Relaxed surfaces of V4O7 (P-1)

Miller indices refer to the conventional cell with roughly a = 5.5 Å, b = 6.7 Å, c = 6.9 Å, alpha = 64.4°, beta = 70.3°, gamma = 75.2°. A slab's termination, or an adsorbate's site, needn't be the most stable one. Unless it was free, the lattice is the bulk crystal's, which may come from another functional.

A (001) slab (28 O and 16 V atoms, net moment 24 μB), relaxed in r2SCAN:
44
Lattice="5.5434 0 0 1.7328 6.5429 0 0 0 25.9137" pbc="T T F"
O 3.69 3.781 7.2
O 2.104 1.026 7.299
V 3.849 5.653 7.614
V 2.97 2.632 8.227
O 1.118 3.143 8.223
O 2.145 5.841 8.265
V 0.614 1.244 8.486
O 4.382 1.494 8.902
O 5.064 5.533 8.905
V 6.699 4.638 9.402
O 1.801 1.233 9.895
O 2.866 3.621 9.946
V 3.532 0.274 10.395
O 5.801 3.49 10.753
O 6.889 5.949 10.828
V 1.712 2.424 11.406
V 4.134 3.792 11.449
O 4.149 5.672 11.45
O 3.619 1.757 11.701
O 0.765 1.331 12.419
V 2.446 5.911 12.368
O 2.352 3.922 12.513
O 4.715 3.554 13.353
O 6.301 6.145 13.447
V 4.62 1.564 13.498
O 3.448 5.719 14.165
O 2.918 1.804 14.416
V 2.933 3.684 14.417
V 5.355 5.051 14.461
O 5.721 1.527 15.038
O 1.267 3.986 15.114
V 1.802 0.659 15.471
O 4.201 3.855 15.92
O 5.264 6.243 15.972
V 5.911 2.837 16.466
O 2.003 1.943 16.962
O 2.684 5.982 16.964
V 6.452 6.232 17.381
O 4.921 1.634 17.602
O 5.948 4.332 17.643
V 4.096 4.845 17.639
V 3.217 1.824 18.254
O 4.962 6.45 18.568
O 3.376 3.694 18.666

A (001) slab (28 O and 16 V atoms, net moment 24 μB), relaxed in r2SCAN:
44
Lattice="5.5434 0 0 1.7328 6.5429 0 0 0 26.4542" pbc="T T F"
O 0.321 0.607 7.326
O 3.204 0.71 7.843
O 4.578 3.427 7.924
V 1.675 0.984 8.503
O 1.651 2.938 8.494
V 4.753 0.061 8.579
V 3.146 3.875 8.652
O 2.912 5.682 9.074
V 5.614 3.37 9.631
O 5.683 5.277 9.582
O 5.387 1.371 9.741
O 2.286 1.035 10.489
O 3.765 3.663 10.463
V 4.019 5.634 10.791
O 1.056 3.207 11.34
V 0.551 1.175 11.616
O 2.328 5.832 11.699
V 2.914 2.434 11.786
O 5.118 5.556 12.251
O 4.444 1.496 12.352
V 6.746 4.698 12.716
O 1.87 1.313 13.129
O 2.834 3.673 13.325
V 3.502 0.288 13.738
O 5.803 3.49 14.102
O 6.862 5.973 14.203
V 1.79 2.552 14.668
V 4.152 3.811 14.838
O 4.108 5.697 14.755
O 3.648 1.779 15.114
V 2.418 5.896 15.663
O 0.939 1.324 15.991
O 2.418 3.951 15.965
O 4.86 3.616 16.713
V 4.633 1.616 16.823
O 6.297 6.253 16.872
O 3.525 5.847 17.38
V 1.558 1.111 17.803
V 5.494 4.926 17.875
O 3.053 2.048 17.96
V 3.029 4.002 17.951
O 5.669 1.559 18.53
O 1.5 4.277 18.611
O 4.383 4.379 19.128

A (011) slab (28 O and 16 V atoms, net moment 24 μB), relaxed in r2SCAN with the first 20 atoms held:
44
Lattice="5.5434 0 0 -0.6192 7.2974 0 0 0 24.6461" pbc="T T F"
O 0.694 4.735 10.302
V 2.255 0.549 10.404
O 3.468 4.093 10.387
V 4.594 5.582 10.733
O 0.667 0.091 11.005
V 1.79 3.474 11.163
O 2.983 6.713 11.277
V 4.705 1.188 11.517
O 2.811 1.869 11.923
O 0.116 2.667 11.911
O 1.891 4.56 12.735
O 4.74 5.358 12.723
V 2.845 6.038 13.129
O 4.568 0.514 13.369
V 0.217 3.753 13.484
O 1.34 7.136 13.642
V 2.956 1.645 13.913
V -0.248 6.678 14.242
O 1.313 2.492 14.344
O 4.082 3.134 14.259
O 0.114 1.09 7.281
O 2.995 1.823 7.432
V 1.245 2.301 7.767
O 2.149 4.12 7.878
O 5.214 3.624 8.036
V 4.18 0.262 8.137
V 0.792 5.269 8.532
V 3.658 3.155 8.699
O 4.622 6.14 8.799
O 1.852 6.801 8.772
O 1.631 2.194 9.584
O 4.137 1.454 9.662
O 3.414 5.773 14.984
O 0.376 5.033 15.062
O 2.928 1.087 15.847
O 0.155 0.426 15.874
V 3.893 4.072 15.947
V 1.215 1.958 16.115
V 3.371 6.965 16.509
O 2.336 3.603 16.61
O -0.142 3.107 16.768
V 0.762 4.926 16.879
O 4.556 5.404 17.214
O 1.893 6.136 17.365

A (120) slab (56 O and 32 V atoms, net moment 48 μB), relaxed in r2SCAN with the first 38 atoms held:
88
Lattice="6.9713 0 0 0.8159 11.386 0 0 0 25.5574" pbc="T T F"
O 3.362 11.204 10.742
O 1.997 7.502 10.766
O 4.431 8.512 11.027
V 2.677 9.421 11.036
V 6.163 9.439 11.074
O 3.054 4.841 11.302
V 3.717 6.619 11.305
V 7.186 6.643 11.297
V 1.35 4.072 11.487
V 4.818 4.095 11.479
O 5.481 5.874 11.481
V 2.372 1.276 11.709
V 5.858 1.294 11.748
O 4.104 2.202 11.756
O 6.538 3.212 12.017
O 5.99 10.897 12.041
O 6.821 8.221 12.382
O 0.634 0.835 12.513
O 0.905 5.578 12.73
O 2.529 9.556 12.828
O 1.984 2.914 13.044
O 3.584 6.914 13.175
O 3.051 0.536 13.54
O 4.416 4.238 13.516
O 5.486 1.546 13.801
V 0.246 2.473 13.848
V 3.731 2.455 13.81
O 4.924 9.261 14.076
V 5.587 11.039 14.079
V 2.085 11.063 14.071
V 3.22 8.492 14.261
V 6.688 8.515 14.253
O 7.351 10.294 14.255
V 0.757 5.714 14.521
V 4.242 5.696 14.483
O 5.974 6.622 14.53
O 7.044 3.931 14.815
O 1.437 7.632 14.791
O 5.824 0.605 7.39
O 5.715 5.176 7.58
O 0.724 9.447 7.735
O 2.454 4.163 8.027
O 1.273 6.738 7.997
O 7.088 2.984 8.104
V 0.582 4.923 8.235
O 1.314 0.445 8.358
O 3.614 1.559 8.415
V 4.192 4.927 8.416
V 5.471 2.097 8.537
V 7.357 10.947 8.517
V 1.85 2.303 8.589
V 1.337 8.153 8.899
O 3.078 9.178 8.926
V 3.812 11.117 8.889
V 4.798 8.238 9.104
O 5.524 10.164 9.174
O 4.011 6.52 9.26
O 4.854 3.711 9.582
O 6.566 7.794 9.742
O 6.056 1.047 9.903
O 0.605 5.1 10.034
O 1.758 2.496 10.344
O 0.952 9.875 10.282
O 0.86 1.252 15.213
O 2.482 5.259 15.276
O 2.829 10.034 15.524
O 3.533 2.701 15.654
O 3.84 7.341 15.816
O 4.735 0.037 15.975
O 6.394 8.615 16.297
O 4.881 4.97 16.383
V 5.607 6.897 16.454
O 7.328 5.957 16.631
V 6.594 4.018 16.668
V 2.097 6.982 16.659
V 0.768 1.445 16.968
V 4.119 1.652 17.02
V 3.049 4.188 17.041
O 5.976 2.19 17.142
V 6.214 10.208 17.141
O 1.305 3.303 17.199
V 2.853 10.212 17.322
O 2.501 0.765 17.454
O 0.98 10.971 17.531
O 2.162 8.397 17.56
O 2.71 5.687 17.822
O 4.69 9.959 17.977
O 3.766 3.143 18.167

A (214) slab (98 O and 56 V atoms, net moment 84 μB), relaxed in r2SCAN with the first 66 atoms held:
154
Lattice="10.9254 0 0 -4.6474 12.408 0 0 0 26.9471" pbc="T T F"
O 6.181 0.632 11.54
O 3.966 2.466 11.529
O 1.616 4.183 11.514
O 3.727 11.123 11.546
O -0.622 5.892 11.716
O 8.03 7.637 11.699
O 5.715 9.37 11.666
V -0.106 4.063 11.847
V 0.606 7.338 11.795
V 6.048 7.359 11.788
V -1.832 9.086 11.846
V 5.323 4.038 11.852
V 2.885 5.787 11.904
V 8.368 5.765 11.911
V 3.597 9.061 11.852
O 8.702 3.755 12.033
O 6.386 5.487 12
O 4.113 7.233 11.982
O 1.958 0.085 12.159
O -0.236 2.002 12.153
O 1.875 8.941 12.185
O -0.475 10.658 12.17
O -2.923 10.021 13.138
O 3.835 4.553 13.17
O 1.641 6.47 13.164
O -0.574 8.304 13.153
O 8.138 1.068 13.323
O 5.822 2.8 13.29
O 5.764 11.73 13.34
V 0.714 0.768 13.419
V 6.156 0.789 13.412
V 3.704 2.491 13.476
V 9.201 2.516 13.47
V 0.784 9.877 13.477
V 6.28 9.901 13.471
V -1.655 11.625 13.528
V 3.828 11.603 13.535
O 4.22 0.663 13.607
O 1.847 11.325 13.624
O 4.162 9.593 13.657
O 1.982 2.371 13.809
O -0.367 4.089 13.794
O 8.344 5.923 13.783
O 6.15 7.84 13.777
O -0.466 1.734 14.777
O 8.11 3.452 14.762
O -0.705 10.391 14.795
O -2.899 12.308 14.788
O 3.598 6.906 14.947
O 1.283 8.638 14.914
O 5.872 5.16 14.965
V 1.616 6.627 15.036
V 7.099 6.606 15.043
V 0.891 3.307 15.101
V 6.388 3.332 15.095
V -0.835 8.329 15.1
V 4.661 8.354 15.095
O 1.955 4.755 15.249
V 3.936 5.034 15.159
V -1.547 5.055 15.152
O -0.319 6.501 15.231
O 4.27 3.023 15.282
O 6.257 1.27 15.401
O -2.557 8.209 15.433
O 6.019 9.927 15.418
O 3.804 11.761 15.407
O 6.261 7.433 7.253
O 3.904 9.138 7.408
O 8.666 4.973 7.497
O 5.939 4.882 8.141
O 3.802 6.608 8.346
V 5.145 8.02 8.331
O 1.47 8.341 8.339
O 0.077 6.214 8.433
O -0.971 9.938 8.416
V 7.217 6.194 8.559
O -2.267 7.658 8.595
V 2.816 9.716 8.609
O 2.393 4.532 8.701
V 4.33 4.742 8.711
V 1.979 6.444 8.747
V -0.356 8.109 8.715
V -1.198 4.939 8.762
V -2.798 9.396 8.775
O 6.281 9.656 8.842
O 6.323 0.907 9.032
O 4.154 2.77 9.004
O 3.882 11.335 9.008
O 1.523 10.739 9.668
O 6.076 7.137 9.796
O 3.817 0.085 9.943
O 1.588 1.823 9.942
O -0.689 3.506 9.882
O 8.258 5.18 9.944
O 3.881 8.968 9.93
V 5.129 1.561 10.039
V 5.208 10.579 10.101
V -0.288 10.667 10.099
O 6.355 12.11 10.122
O 8.697 1.41 10.231
V 2.695 3.254 10.181
V 2.731 12.261 10.226
V -0.304 1.554 10.308
V 8.103 3.137 10.348
O -2.388 10.331 10.407
V -2.681 12.361 10.378
O 1.865 6.657 10.506
O -0.356 8.522 10.53
O 6.338 3.101 10.553
O 4.102 4.852 10.578
O -0.585 3.871 16.417
O 8.119 5.736 16.441
O 5.882 7.54 16.369
O 3.646 9.291 16.394
O 1.447 2.062 16.54
V 1.74 0.032 16.569
V 1.881 9.256 16.599
V -0.637 10.839 16.639
V 7.254 0.131 16.721
O 1.288 10.982 16.716
O 3.63 0.283 16.825
V 10.273 1.726 16.848
V 4.776 1.814 16.847
V 7.29 9.139 16.766
V 4.855 10.832 16.908
O 6.103 3.425 17.017
O 1.726 7.213 17.003
O -2.529 10.569 17.005
O 6.167 12.308 17.004
O -0.252 8.887 17.065
O 3.908 5.256 17.151
O 8.461 1.654 17.279
O 6.102 1.058 17.939
O 5.831 9.623 17.943
O 3.661 11.486 17.915
O 3.703 2.737 18.105
V 1.857 2.997 18.172
V -0.585 4.284 18.232
V 8.006 5.948 18.2
V 0.257 7.454 18.185
V 5.654 7.651 18.236
O 7.591 7.861 18.246
V 7.168 2.677 18.338
O 1.326 4.735 18.352
V 2.767 6.199 18.388
O 0.03 2.455 18.531
O -1.018 6.179 18.514
O 8.514 4.052 18.608
V 4.84 4.373 18.617
O 6.183 5.785 18.601
O 4.045 7.511 18.806
O 6.08 3.254 19.539
O 1.319 7.42 19.45
O 3.724 4.96 19.694

A (112) slab (56 O and 32 V atoms, net moment 48 μB), relaxed in r2SCAN with the first 38 atoms held:
88
Lattice="7.5717 0 0 -1.0213 8.7439 0 0 0 28.1594" pbc="T T F"
O 1.169 4.338 11.628
V 1.637 2.291 11.738
V 4.91 6.623 11.749
O 2.148 0.58 11.983
O 3.898 5.229 12.103
V 0.134 7.591 12.144
V 4.458 3.224 12.157
O 6.601 6 12.365
O 4.854 1.394 12.468
O -0.016 2.166 12.731
V 6.997 4.17 12.677
V 2.727 8.547 12.69
O 1.735 6.815 12.85
V 6.545 0.772 13.084
V 2.246 5.103 13.096
O 2.714 3.057 13.206
O 4.451 7.673 13.346
O 5.454 3.771 13.708
O -0.603 8.27 13.931
O 0.674 4.421 14.228
O 3.211 0.175 14.451
O 3.192 5.018 14.813
O 5.951 0.89 14.953
V 2.12 3.175 15.075
V 5.397 7.587 15.063
O 5.909 5.876 15.309
O 1.109 1.781 15.428
V 4.916 4.144 15.47
V 0.647 8.521 15.482
O 3.811 2.553 15.691
O 1.042 6.69 15.794
V 4.207 0.722 16.003
V -0.062 5.099 16.015
O 3.745 7.462 16.057
O 6.517 3.367 16.176
V 7.028 1.656 16.422
V 2.734 6.068 16.41
O 6.474 8.353 16.532
O 5.952 6.165 7.41
O 1.122 7.089 7.811
O 2.199 2.934 8.187
V 4.592 5.862 8.417
O 3.946 7.69 8.389
O 4.892 3.932 8.533
V -0.258 6.677 8.638
V 1.372 1.25 8.668
O -0.911 8.634 8.655
V 3.888 2.387 8.991
O 0.028 4.747 8.979
O 3.026 0.642 9.051
O 2.831 5.57 9.197
O 5.617 1.594 9.25
V 6.462 3.288 9.431
V 2.318 7.473 9.393
V 1.694 4.15 9.644
V 5.067 8.521 9.65
O 5.546 6.479 9.896
O 0.626 2.345 10.026
O 0.679 7.146 10.313
O 3.229 2.939 10.625
O 3.454 7.826 10.938
O 5.993 3.636 11.117
O 5.964 8.476 11.455
O 1.679 4.215 16.705
O 2.672 0.311 17.042
O 4.19 4.865 17.221
O 5.436 1.008 17.535
O -0.607 5.545 17.847
O 0.467 1.602 18.133
O 2.097 6.212 18.263
V 2.576 4.17 18.509
V 5.949 8.54 18.515
V 2.203 0.659 18.728
V 5.325 5.218 18.767
O 3.048 2.353 18.909
O 4.812 7.121 18.962
O 5.639 3.305 19.109
V 4.776 1.56 19.168
O 0.043 7.944 19.18
V -0.279 2.696 19.491
O 0.983 4.057 19.504
V 0.33 6.014 19.521
O 3.773 0.015 19.627
V 3.052 6.829 19.742
O 3.697 5.001 19.77
O 6.465 1.013 19.973
O 6.522 5.602 20.348
O 1.692 6.526 20.749

A (110) slab (42 O and 24 V atoms, net moment 36 μB), relaxed in r2SCAN with the first 22 atoms held:
66
Lattice="6.9713 0 0 -1.0543 7.4979 0 0 0 26.7723" pbc="T T F"
O 1.997 4.636 11.492
O 5.481 2.858 11.554
V 0.214 3.641 11.667
V 3.717 3.616 11.666
O 0.93 7.028 11.911
O 4.431 5.478 12.108
V -0.808 6.321 12.495
V 2.677 6.318 12.453
O 0.905 2.122 12.605
O 4.416 0.585 12.84
O -0.15 4.706 13.259
O 3.584 3.198 13.513
O -0.982 7.318 13.933
O 2.529 5.781 14.168
V 0.757 1.585 14.319
V 4.242 1.583 14.277
O 5.974 2.426 14.664
O 2.504 0.875 14.861
V -0.283 4.287 15.106
V 3.22 4.262 15.105
O 4.924 5.045 15.218
O 1.437 3.268 15.28
O 3.919 0.529 6.929
O 0.415 1.307 7.265
V 5.621 0.652 7.632
V 2.262 0.86 7.648
O 5.86 3.53 7.554
O 2.571 2.733 7.774
V 0.679 3.195 8.18
V 4.335 3.207 8.362
O 4.915 6.586 8.442
O 1.277 4.975 8.632
O 4.992 1.621 9.078
O 1.908 0.156 9.274
O 4.094 4.272 9.768
O 0.635 2.685 9.918
V 1.349 5.929 10.022
V 4.825 6.007 10.081
O 3.063 6.818 10.455
O -0.425 5.293 10.664
V 1.353 1.193 10.908
O 6.55 0.167 11.037
V 4.81 1.191 10.992
O 3.057 1.975 10.992
O 4.91 0.238 15.736
O 0.377 5.929 15.781
V 5.595 6.712 15.78
V 2.082 6.711 15.864
O 3.859 2.611 16.108
O 0.371 1.086 16.317
V 5.58 1.896 16.691
V 2.085 1.975 16.75
O 2.799 5.219 16.855
O 6.311 3.632 17.004
O 2.581 0.249 17.498
O 5.413 6.282 17.694
O 2.158 2.929 18.141
O 5.49 1.318 18.331
V 6.071 4.696 18.41
V 2.755 4.708 18.592
O 0.863 5.171 18.999
V 1.172 7.043 19.124
V 4.784 7.252 19.14
O 4.546 4.373 19.218
O 3.019 6.596 19.507
O -0.485 7.375 19.843
